Relaxed crystal structures

CsCuCl3 (P212121), relaxed in r2SCAN+rVV10:
{"group": "P2_12_12_1", "cell": {"a": 5.711, "b": 7.034, "c": 14.976}, "sites": [["Cs", "4a", 0.2528, 0.1226, 0.8767], ["Cu", "4a", 0.6697, 0.3081, 0.4188], ["Cl", "4a", 0.7831, 0.1247, 0.5344], ["Cl", "4a", 0.7428, 0.5919, 0.3664], ["Cl", "4a", 0.7572, 0.1133, 0.3093]]}

CsCuCl3 (P-3), relaxed in r2SCAN+rVV10:
{"group": "P-3", "cell": {"a": 20.26, "c": 4.116}, "sites": [["Cs", "6g", 0.4954, 0.2725, 0.6312], ["Cu", "6g", 0.4972, 0.0777, 0.1582], ["Cl", "6g", 0.5828, 0.2052, 0.1405], ["Cl", "6g", 0.4226, 0.0854, 0.5371], ["Cl", "6g", 0.577, 0.0534, 0.8457]]}

CsCuCl3 (P4/m), relaxed in r2SCAN+rVV10:
{"group": "P4/m", "cell": {"a": 13.084, "c": 4.525}, "sites": [["Cs", "4k", 0.2604, 0.3253, 0.5], ["Cu", "4j", 0.4248, 0.1085, 0], ["Cl", "4j", 0.4632, 0.2759, 0], ["Cl", "4j", 0.2586, 0.1291, 0], ["Cl", "4j", 0.5945, 0.0671, 0]]}

CsCuCl3 (P-3), relaxed in r2SCAN+rVV10:
{"group": "P-3", "cell": {"a": 18.077, "c": 4.331}, "sites": [["Cs", "6g", 0.8023, 0.2653, 0.7473], ["Cu", "6g", 0.5924, 0.0752, 0.1629], ["Cl", "6g", 0.7199, 0.0897, 0.2303], ["Cl", "6g", 0.6281, 0.2084, 0.2775], ["Cl", "6g", 0.5511, 0.9706, 0.7877]]}

CsCuCl3 (P63), relaxed in r2SCAN+rVV10:
{"group": "P6_3", "cell": {"a": 17.872, "c": 4.33}, "sites": [["Cs", "6c", 0.8044, 0.266, 0.77], ["Cu", "6c", 0.5918, 0.0719, 0.197], ["Cl", "6c", 0.7214, 0.0866, 0.2378], ["Cl", "6c", 0.6296, 0.2085, 0.2877], ["Cl", "6c", 0.5519, 0.974, 0.7876]]}

CsCuCl3 (P-1), relaxed in r2SCAN+rVV10:
{"group": "P-1", "cell": {"a": 17.053, "b": 16.362, "c": 4.675, "alpha": 93.24, "beta": 89.41, "gamma": 118.73}, "sites": [["Cs", "2i", 0.8384, 0.2531, 0.7179], ["Cs", "2i", 0.7063, 0.4867, 0.7346], ["Cs", "2i", 0.3968, 0.1663, 0.6758], ["Cu", "2i", 0.5943, 0.0747, 0.2013], ["Cu", "2i", 0.9134, 0.5029, 0.1654], ["Cu", "2i", 0.4623, 0.3961, 0.1435], ["Cl", "2i", 0.7296, 0.0828, 0.2099], ["Cl", "2i", 0.8769, 0.6133, 0.2518], ["Cl", "2i", 0.3275, 0.2789, 0.1948], ["Cl", "2i", 0.6182, 0.1772, 0.5729], ["Cl", "2i", 0.7826, 0.3794, 0.2394], ["Cl", "2i", 0.5427, 0.3256, 0.2191], ["Cl", "2i", 0.5497, 0.954, 0.8482], ["Cl", "2i", 0.0073, 0.5757, 0.7882], ["Cl", "2i", 0.4207, 0.4569, 0.771]]}

CsCuCl3 (R-3), relaxed in r2SCAN+rVV10:
{"group": "R-3", "cell": {"a": 28.82, "c": 4.87}, "sites": [["Cs", "18f", 0.5528, 0.8731, 0.8788], ["Cu", "18f", 0.5133, 0.9607, 0.2187], ["Cl", "18f", 0.4641, 0.8763, 0.3635], ["Cl", "18f", 0.5881, 0.9748, 0.4162], ["Cl", "18f", 0.445, 0.9527, 0.9464]]}

CsCuCl3 (R-3), relaxed in r2SCAN+rVV10:
{"group": "R-3", "cell": {"a": 33.065, "c": 4.339}, "sites": [["Cs", "18f", 0.5775, 0.8897, 0.3479], ["Cu", "18f", 0.5229, 0.9695, 0.8177], ["Cl", "18f", 0.5017, 0.8946, -0.1662], ["Cl", "18f", 0.588, 0.9939, 0.5284], ["Cl", "18f", 0.4693, 0.9576, 0.2037]]}
